Relaxed point defects in Cd3B2O6 (Pnnm)

Each is one defect in a periodic cell, named by the atoms that it adds and removes. Nearby atoms may have rearranged, and its site needn't be the most stable one. Unless it was free, the lattice is the bulk crystal's, which may come from another functional.

One O vacancy (B16Cd24O47), relaxed in r2SCAN:
87
Lattice="-5.9951 0 9.0339 0 0 -18.0678 5.9951 -9.5767 0" pbc="T T T"
O 4.671 -8.021 -16.886
Cd 2.996 -4.802 -16.355
Cd -0.062 -2.388 -15.267
O 1.63 -3.929 -14.805
O 4.938 -8.393 -13.579
Cd 3.018 -7.183 -13.572
O 1.069 -5.929 -13.553
B 1.403 -4.6 -13.61
B -1.413 -0.133 -13.567
O 1.651 -3.857 -12.457
O 1.719 -8.687 -12.356
O -1.63 -0.846 -12.375
Cd -0.009 -2.407 -11.821
Cd -2.987 -0.142 -10.779
O 1.325 -6.25 -10.259
O 4.733 -8.116 -10.196
O -1.225 -3.292 -10.153
B 2.114 -7.046 -9.507
O 1.931 -8.345 -9.157
O 3.384 -6.465 -9.111
O 1.959 -3.544 -9.058
Cd -0.011 -9.517 -9.014
B 4.31 -7.552 -9.03
O -1.977 -6.019 -9.033
B -1.511 -2.597 -9
B -4.452 -2.208 -9.016
O -1.894 -1.259 -9.02
Cd 0.11 -4.988 -8.5
O 4.681 -8.056 -7.826
O -1.318 -3.248 -7.786
O -4.719 -1.508 -7.841
Cd -3.016 -0.05 -7.319
Cd 2.777 -4.812 -7.242
Cd 0.192 -6.878 -6.422
Cd 0.001 -2.374 -6.18
O 1.688 -8.658 -5.747
O -1.682 -0.829 -5.688
O -1.757 -5.611 -5.624
O 1.69 -3.834 -5.544
B 1.423 -9.37 -4.571
Cd -3.034 -2.359 -4.612
O -4.93 -1.12 -4.579
O 4.911 -8.397 -4.488
Cd 2.977 -7.162 -4.515
O -1.125 -3.596 -4.457
B -1.449 -0.144 -4.494
O 1.08 -5.883 -4.417
B -1.49 -4.924 -4.449
B 1.438 -4.561 -4.376
O 1.688 -8.701 -3.375
O -1.723 -5.619 -3.261
O -1.717 -0.849 -3.327
O 1.686 -3.882 -3.194
Cd -0.02 -7.191 -2.851
Cd -0.038 -2.365 -2.786
Cd -3.086 -4.606 -1.786
Cd 2.984 -9.556 -1.709
O 4.649 -8.026 -1.189
O 1.218 -6.314 -1.169
O -4.647 -1.527 -1.189
O -1.294 -3.311 -1.144
O 1.892 -8.325 0.007
B 4.398 -7.337 0
B 1.488 -7.013 0.002
Cd 0.045 -4.75 -0.004
O 1.93 -3.523 0.026
B -1.576 -2.617 0.043
B -4.416 -2.231 -0.007
O -1.888 -1.285 0.044
Cd -5.965 -0.039 0.024
O 1.218 -6.313 1.18
O -1.362 -3.372 1.2
O -4.678 -1.555 1.184
Cd 3.005 -9.553 1.71
Cd -0.01 -7.17 2.854
O 1.671 -8.706 3.342
O -1.722 -5.627 3.289
O -1.713 -0.843 3.338
B 1.436 -9.382 4.537
B -1.473 -4.937 4.479
O -1.107 -3.616 4.502
Cd -2.997 -2.345 4.577
O -4.933 -1.126 4.556
O -1.721 -5.638 5.655
Cd -0.028 -7.139 6.239
Cd -2.919 -4.773 7.368
O -4.716 -1.52 7.872
